Relaxed structures from a DFT study of SF6 adsorbed on hydroxylated anatase TiO2(001), with 4.7 terminal OH per nm²

They can include metastable forms and reference structures, such as a clean host or a free molecule. Learned potentials proposed many of the starting structures, and made any amorphous part.

A slab (F6H12O78STi36), relaxed in r2SCAN+rVV10 with the first 63 atoms held:
133
Lattice="11.3252 0 0 0 11.3252 0 0 0 33" pbc="T T F"
H 8.209 0.358 5
H 1.219 0.565 5.51
H 5.074 3.08 5.616
O 7.602 0.597 5.709
H 11.316 2.146 5.725
O 0.296 0.587 5.818
O 3.492 0.589 5.821
H 3.692 1.567 5.768
H 7.426 2.144 5.76
O 11.254 3.138 5.788
O 4.137 3.077 5.883
O 7.269 3.125 5.881
O 0.017 5.879 6.621
O 3.733 5.895 6.627
O 7.56 5.909 6.598
O 11.28 9.149 6.622
O 3.805 9.166 6.598
O 7.571 9.197 6.658
Ti 11.31 4.165 7.205
Ti 3.755 10.856 7.22
Ti 7.536 10.867 7.233
Ti 3.772 4.221 7.28
Ti 7.527 4.213 7.252
Ti 11.322 10.812 7.269
Ti -0.001 7.499 7.414
Ti 3.772 7.538 7.405
Ti 7.549 7.511 7.417
O 9.453 11.131 7.65
O 5.666 11.151 7.643
O 1.909 3.917 7.657
O 9.411 4.004 7.693
O 5.644 4.198 7.778
O 5.663 7.532 7.775
O 9.434 7.519 7.785
O 1.884 7.566 7.78
O 1.871 10.9 7.752
O 3.765 3.738 9.233
O 7.541 3.722 9.218
O 11.323 3.737 9.187
O 7.551 11.246 9.197
O 11.315 11.25 9.237
O 3.781 11.277 9.204
O 3.774 7.502 9.328
O 7.546 7.479 9.333
O 11.324 7.494 9.337
Ti 1.874 3.714 9.639
Ti 9.431 3.734 9.633
Ti 5.655 11.305 9.639
Ti 9.438 11.298 9.65
Ti 5.659 3.75 9.663
Ti 1.887 7.501 9.727
Ti 5.658 7.518 9.728
Ti 9.437 7.51 9.728
Ti 1.89 11.271 9.658
O 1.877 1.839 10.058
O 5.665 1.846 10.059
O 9.434 1.844 10.06
O 1.883 5.615 10.093
O 5.657 5.631 10.125
O 9.435 5.617 10.103
O 1.894 9.389 10.119
O 5.66 9.404 10.093
O 9.427 9.398 10.096
O 5.647 11.288 11.608
O 9.439 11.294 11.636
O 1.871 3.721 11.671
O 5.666 3.722 11.694
O 9.431 3.723 11.68
O 1.887 7.511 11.671
O 5.656 7.516 11.698
O 9.429 7.507 11.687
O 1.881 11.294 11.656
Ti 1.884 9.413 12.039
Ti 5.654 9.409 12.03
Ti 9.428 9.414 12.028
Ti 5.652 1.831 12.083
Ti 1.886 1.861 12.105
Ti 9.43 1.863 12.097
Ti 1.881 5.612 12.097
Ti 5.667 5.59 12.126
Ti 9.433 5.601 12.127
O 3.768 9.412 12.434
O 7.542 9.404 12.42
O 11.32 9.379 12.426
O 3.761 1.838 12.534
O 7.552 1.812 12.508
O 11.315 1.809 12.548
O 3.776 5.613 12.531
O 11.323 5.596 12.541
O 7.541 5.617 12.576
O 5.668 1.46 13.983
O 1.894 6.037 13.991
O 1.878 9.424 13.993
O 9.431 9.432 13.972
O 5.657 9.466 13.978
O 1.88 1.722 14.093
O 9.414 1.697 14.093
O 5.631 5.794 14.114
O 9.453 5.87 14.068
Ti 7.542 9.398 14.342
Ti 11.316 9.403 14.34
Ti 3.77 9.433 14.354
Ti 0.006 1.437 14.514
Ti 3.787 1.424 14.52
Ti 7.542 1.386 14.477
Ti 0.01 6.091 14.511
Ti 3.77 6.102 14.483
Ti 7.556 6.054 14.559
O 3.804 7.782 15.119
O 7.529 7.773 15.129
O 11.303 7.794 15.145
O 7.572 11.051 15.129
O 11.311 11.097 15.092
O 3.734 11.064 15.158
O 4.062 2.491 15.912
O 7.218 2.494 15.914
O 0.244 5.025 15.903
O 3.421 4.976 15.903
O 11.283 2.485 16.042
H 3.856 3.469 15.978
H 0.098 4.043 16.021
H 7.55 4.053 16.046
O 7.613 5.045 15.991
H 6.285 2.485 16.198
H 2.487 4.98 16.175
H 10.764 2.178 16.794
F 9.469 9.568 16.965
F 9.377 0.434 17.406
F 7.866 10.378 18.275
S 9.434 10.439 18.28
F 11.005 10.511 18.266
F 9.494 9.134 19.147
F 9.402 11.314 19.586

A slab (F6H12O78STi36), relaxed in r2SCAN+rVV10 with the first 63 atoms held:
133
Lattice="11.3252 0 0 0 11.3252 0 0 0 33" pbc="T T F"
H 8.209 0.358 5
H 1.219 0.565 5.51
H 5.074 3.08 5.616
O 7.602 0.597 5.709
H 11.316 2.146 5.725
O 0.296 0.587 5.818
O 3.492 0.589 5.821
H 3.692 1.567 5.768
H 7.426 2.144 5.76
O 11.254 3.138 5.788
O 4.137 3.077 5.883
O 7.269 3.125 5.881
O 0.017 5.879 6.621
O 3.733 5.895 6.627
O 7.56 5.909 6.598
O 11.28 9.149 6.622
O 3.805 9.166 6.598
O 7.571 9.197 6.658
Ti 11.31 4.165 7.205
Ti 3.755 10.856 7.22
Ti 7.536 10.867 7.233
Ti 3.772 4.221 7.28
Ti 7.527 4.213 7.252
Ti 11.322 10.812 7.269
Ti -0.001 7.499 7.414
Ti 3.772 7.538 7.405
Ti 7.549 7.511 7.417
O 9.453 11.131 7.65
O 5.666 11.151 7.643
O 1.909 3.917 7.657
O 9.411 4.004 7.693
O 5.644 4.198 7.778
O 5.663 7.532 7.775
O 9.434 7.519 7.785
O 1.884 7.566 7.78
O 1.871 10.9 7.752
O 3.765 3.738 9.233
O 7.541 3.722 9.218
O 11.323 3.737 9.187
O 7.551 11.246 9.197
O 11.315 11.25 9.237
O 3.781 11.277 9.204
O 3.774 7.502 9.328
O 7.546 7.479 9.333
O 11.324 7.494 9.337
Ti 1.874 3.714 9.639
Ti 9.431 3.734 9.633
Ti 5.655 11.305 9.639
Ti 9.438 11.298 9.65
Ti 5.659 3.75 9.663
Ti 1.887 7.501 9.727
Ti 5.658 7.518 9.728
Ti 9.437 7.51 9.728
Ti 1.89 11.271 9.658
O 1.877 1.839 10.058
O 5.665 1.846 10.059
O 9.434 1.844 10.06
O 1.883 5.615 10.093
O 5.657 5.631 10.125
O 9.435 5.617 10.103
O 1.894 9.389 10.119
O 5.66 9.404 10.093
O 9.427 9.398 10.096
O 5.646 11.288 11.608
O 9.439 11.294 11.636
O 1.872 3.72 11.671
O 5.665 3.721 11.693
O 9.432 3.723 11.68
O 1.883 7.511 11.673
O 5.661 7.517 11.699
O 9.43 7.508 11.686
O 1.885 11.294 11.655
Ti 1.885 9.413 12.039
Ti 5.656 9.41 12.031
Ti 9.429 9.414 12.028
Ti 5.652 1.83 12.084
Ti 1.886 1.859 12.106
Ti 9.431 1.864 12.096
Ti 1.881 5.61 12.096
Ti 5.666 5.589 12.124
Ti 9.434 5.601 12.127
O 3.769 9.408 12.434
O 7.543 9.408 12.423
O 11.32 9.385 12.427
O 3.762 1.839 12.536
O 7.553 1.809 12.507
O 11.316 1.805 12.548
O 3.777 5.617 12.527
O 11.323 5.594 12.541
O 7.542 5.614 12.575
O 5.67 1.46 13.985
O 1.896 6.017 13.994
O 1.878 9.438 13.992
O 9.432 9.421 13.972
O 5.659 9.477 13.979
O 1.878 1.717 14.094
O 9.415 1.705 14.092
O 5.63 5.787 14.112
O 9.453 5.878 14.067
Ti 7.544 9.401 14.345
Ti 11.316 9.406 14.34
Ti 3.771 9.436 14.354
Ti 0.005 1.437 14.516
Ti 3.788 1.425 14.522
Ti 7.545 1.386 14.478
Ti 0.011 6.088 14.509
Ti 3.772 6.101 14.482
Ti 7.554 6.053 14.555
O 3.802 7.782 15.113
O 7.514 7.771 15.121
O 11.323 7.792 15.134
O 7.587 11.054 15.134
O 11.296 11.098 15.098
O 3.736 11.066 15.16
O 4.057 2.492 15.913
O 7.223 2.496 15.915
O 0.228 5.032 15.913
O 3.435 4.982 15.911
O 11.283 2.485 16.044
H 3.86 3.471 15.982
H 0.094 4.048 16.025
H 7.55 4.054 16.044
O 7.615 5.046 15.99
H 6.294 2.481 16.207
H 2.505 4.99 16.195
H 10.765 2.188 16.8
F 9.437 9.333 16.95
F 9.446 7.14 17.388
F 7.865 8.442 18.252
S 9.436 8.439 18.262
F 11.009 8.457 18.262
F 9.428 9.752 19.134
F 9.437 7.57 19.571

A slab (F6H12O78STi36), relaxed in r2SCAN+rVV10 with the first 63 atoms held:
133
Lattice="11.3252 0 0 0 11.3252 0 0 0 33" pbc="T T F"
H 8.209 0.358 5
H 1.219 0.565 5.51
H 5.074 3.08 5.616
O 7.602 0.597 5.709
H 11.316 2.146 5.725
O 0.296 0.587 5.818
O 3.492 0.589 5.821
H 3.692 1.567 5.768
H 7.426 2.144 5.76
O 11.254 3.138 5.788
O 4.137 3.077 5.883
O 7.269 3.125 5.881
O 0.017 5.879 6.621
O 3.733 5.895 6.627
O 7.56 5.909 6.598
O 11.28 9.149 6.622
O 3.805 9.166 6.598
O 7.571 9.197 6.658
Ti 11.31 4.165 7.205
Ti 3.755 10.856 7.22
Ti 7.536 10.867 7.233
Ti 3.772 4.221 7.28
Ti 7.527 4.213 7.252
Ti 11.322 10.812 7.269
Ti -0.001 7.499 7.414
Ti 3.772 7.538 7.405
Ti 7.549 7.511 7.417
O 9.453 11.131 7.65
O 5.666 11.151 7.643
O 1.909 3.917 7.657
O 9.411 4.004 7.693
O 5.644 4.198 7.778
O 5.663 7.532 7.775
O 9.434 7.519 7.785
O 1.884 7.566 7.78
O 1.871 10.9 7.752
O 3.765 3.738 9.233
O 7.541 3.722 9.218
O 11.323 3.737 9.187
O 7.551 11.246 9.197
O 11.315 11.25 9.237
O 3.781 11.277 9.204
O 3.774 7.502 9.328
O 7.546 7.479 9.333
O 11.324 7.494 9.337
Ti 1.874 3.714 9.639
Ti 9.431 3.734 9.633
Ti 5.655 11.305 9.639
Ti 9.438 11.298 9.65
Ti 5.659 3.75 9.663
Ti 1.887 7.501 9.727
Ti 5.658 7.518 9.728
Ti 9.437 7.51 9.728
Ti 1.89 11.271 9.658
O 1.877 1.839 10.058
O 5.665 1.846 10.059
O 9.434 1.844 10.06
O 1.883 5.615 10.093
O 5.657 5.631 10.125
O 9.435 5.617 10.103
O 1.894 9.389 10.119
O 5.66 9.404 10.093
O 9.427 9.398 10.096
O 5.646 11.288 11.608
O 9.44 11.294 11.636
O 1.872 3.721 11.671
O 5.667 3.721 11.694
O 9.433 3.723 11.68
O 1.889 7.511 11.669
O 5.658 7.516 11.698
O 9.43 7.507 11.687
O 1.884 11.295 11.657
Ti 1.886 9.413 12.039
Ti 5.655 9.409 12.03
Ti 9.43 9.413 12.028
Ti 5.652 1.831 12.083
Ti 1.886 1.862 12.105
Ti 9.431 1.862 12.095
Ti 1.883 5.614 12.096
Ti 5.669 5.589 12.127
Ti 9.436 5.6 12.127
O 3.77 9.411 12.434
O 7.544 9.405 12.42
O 11.321 9.38 12.424
O 3.761 1.839 12.537
O 7.552 1.809 12.505
O 11.316 1.806 12.547
O 0 5.596 12.541
O 3.778 5.611 12.531
O 7.544 5.616 12.577
O 5.669 1.456 13.984
O 1.897 6.047 13.988
O 1.88 9.419 13.992
O 9.432 9.43 13.974
O 5.659 9.469 13.978
O 1.878 1.729 14.099
O 9.414 1.691 14.091
O 5.634 5.794 14.114
O 9.456 5.868 14.069
Ti 7.543 9.397 14.342
Ti 11.319 9.402 14.338
Ti 3.772 9.432 14.355
Ti 0.008 1.437 14.513
Ti 3.788 1.425 14.523
Ti 7.543 1.379 14.473
Ti 0.014 6.094 14.511
Ti 3.772 6.103 14.483
Ti 7.559 6.053 14.559
O 3.809 7.782 15.121
O 7.531 7.772 15.128
O 11.302 7.795 15.149
O 7.579 11.047 15.135
O 11.312 11.093 15.087
O 3.732 11.064 15.157
O 4.065 2.49 15.915
O 7.232 2.492 15.91
O 0.261 5.025 15.899
O 3.419 4.974 15.898
O 11.256 2.493 16.032
H 3.858 3.467 15.981
H 0.115 4.04 16.003
H 7.555 4.053 16.043
O 7.616 5.044 15.992
H 6.304 2.477 16.207
H 2.483 4.978 16.169
H 10.62 2.275 16.724
F 9.566 11.292 17.378
F 7.592 0.477 18.271
F 9.277 1.934 18.378
S 9.066 0.417 18.804
F 8.867 10.242 19.216
F 10.548 0.372 19.33
F 8.578 0.889 20.219

A slab (F6H12O78STi36), relaxed in r2SCAN+rVV10 with the first 63 atoms held:
133
Lattice="11.3252 0 0 0 11.3252 0 0 0 33" pbc="T T F"
H 8.209 0.358 5
H 1.219 0.565 5.51
H 5.074 3.08 5.616
O 7.602 0.597 5.709
H 11.316 2.146 5.725
O 0.296 0.587 5.818
O 3.492 0.589 5.821
H 3.692 1.567 5.768
H 7.426 2.144 5.76
O 11.254 3.138 5.788
O 4.137 3.077 5.883
O 7.269 3.125 5.881
O 0.017 5.879 6.621
O 3.733 5.895 6.627
O 7.56 5.909 6.598
O 11.28 9.149 6.622
O 3.805 9.166 6.598
O 7.571 9.197 6.658
Ti 11.31 4.165 7.205
Ti 3.755 10.856 7.22
Ti 7.536 10.867 7.233
Ti 3.772 4.221 7.28
Ti 7.527 4.213 7.252
Ti 11.322 10.812 7.269
Ti -0.001 7.499 7.414
Ti 3.772 7.538 7.405
Ti 7.549 7.511 7.417
O 9.453 11.131 7.65
O 5.666 11.151 7.643
O 1.909 3.917 7.657
O 9.411 4.004 7.693
O 5.644 4.198 7.778
O 5.663 7.532 7.775
O 9.434 7.519 7.785
O 1.884 7.566 7.78
O 1.871 10.9 7.752
O 3.765 3.738 9.233
O 7.541 3.722 9.218
O 11.323 3.737 9.187
O 7.551 11.246 9.197
O 11.315 11.25 9.237
O 3.781 11.277 9.204
O 3.774 7.502 9.328
O 7.546 7.479 9.333
O 11.324 7.494 9.337
Ti 1.874 3.714 9.639
Ti 9.431 3.734 9.633
Ti 5.655 11.305 9.639
Ti 9.438 11.298 9.65
Ti 5.659 3.75 9.663
Ti 1.887 7.501 9.727
Ti 5.658 7.518 9.728
Ti 9.437 7.51 9.728
Ti 1.89 11.271 9.658
O 1.877 1.839 10.058
O 5.665 1.846 10.059
O 9.434 1.844 10.06
O 1.883 5.615 10.093
O 5.657 5.631 10.125
O 9.435 5.617 10.103
O 1.894 9.389 10.119
O 5.66 9.404 10.093
O 9.427 9.398 10.096
O 5.645 11.288 11.608
O 9.437 11.294 11.636
O 1.87 3.721 11.671
O 5.667 3.721 11.694
O 9.434 3.723 11.679
O 1.887 7.511 11.67
O 5.658 7.516 11.699
O 9.43 7.507 11.687
O 1.887 11.294 11.657
Ti 1.885 9.413 12.039
Ti 5.655 9.409 12.03
Ti 9.429 9.413 12.029
Ti 5.652 1.83 12.085
Ti 1.886 1.861 12.105
Ti 9.431 1.863 12.094
Ti 1.882 5.613 12.096
Ti 5.668 5.589 12.126
Ti 9.434 5.601 12.127
O 3.769 9.408 12.436
O 7.543 9.406 12.422
O 11.321 9.383 12.425
O 3.762 1.842 12.537
O 7.552 1.81 12.506
O 11.316 1.801 12.545
O 3.777 5.612 12.53
O 11.324 5.597 12.541
O 7.543 5.615 12.575
O 5.67 1.456 13.987
O 1.895 6.04 13.989
O 1.878 9.426 13.993
O 9.432 9.425 13.973
O 5.659 9.479 13.977
O 1.876 1.727 14.096
O 9.416 1.708 14.09
O 5.632 5.794 14.113
O 9.454 5.867 14.069
Ti 7.542 9.402 14.345
Ti 11.317 9.404 14.339
Ti 3.772 9.435 14.356
Ti 0.005 1.436 14.513
Ti 3.786 1.429 14.521
Ti 7.546 1.387 14.475
Ti 0.012 6.093 14.51
Ti 3.771 6.103 14.482
Ti 7.558 6.055 14.557
O 3.804 7.782 15.116
O 7.532 7.773 15.124
O 11.303 7.795 15.145
O 7.6 11.055 15.132
O 11.297 11.095 15.096
O 3.721 11.069 15.154
O 4.058 2.493 15.915
O 7.234 2.497 15.914
O 0.252 5.026 15.902
O 3.421 4.978 15.903
O 11.271 2.487 16.039
H 3.855 3.471 15.981
H 0.106 4.043 16.012
H 7.553 4.057 16.044
O 7.613 5.049 15.993
H 6.306 2.48 16.211
H 2.486 4.983 16.175
H 10.695 2.225 16.765
F 5.671 9.457 16.935
F 5.637 0.305 17.45
F 7.251 10.323 18.244
F 4.107 10.26 18.3
S 5.678 10.294 18.279
F 5.721 8.957 19.102
F 5.686 11.122 19.614
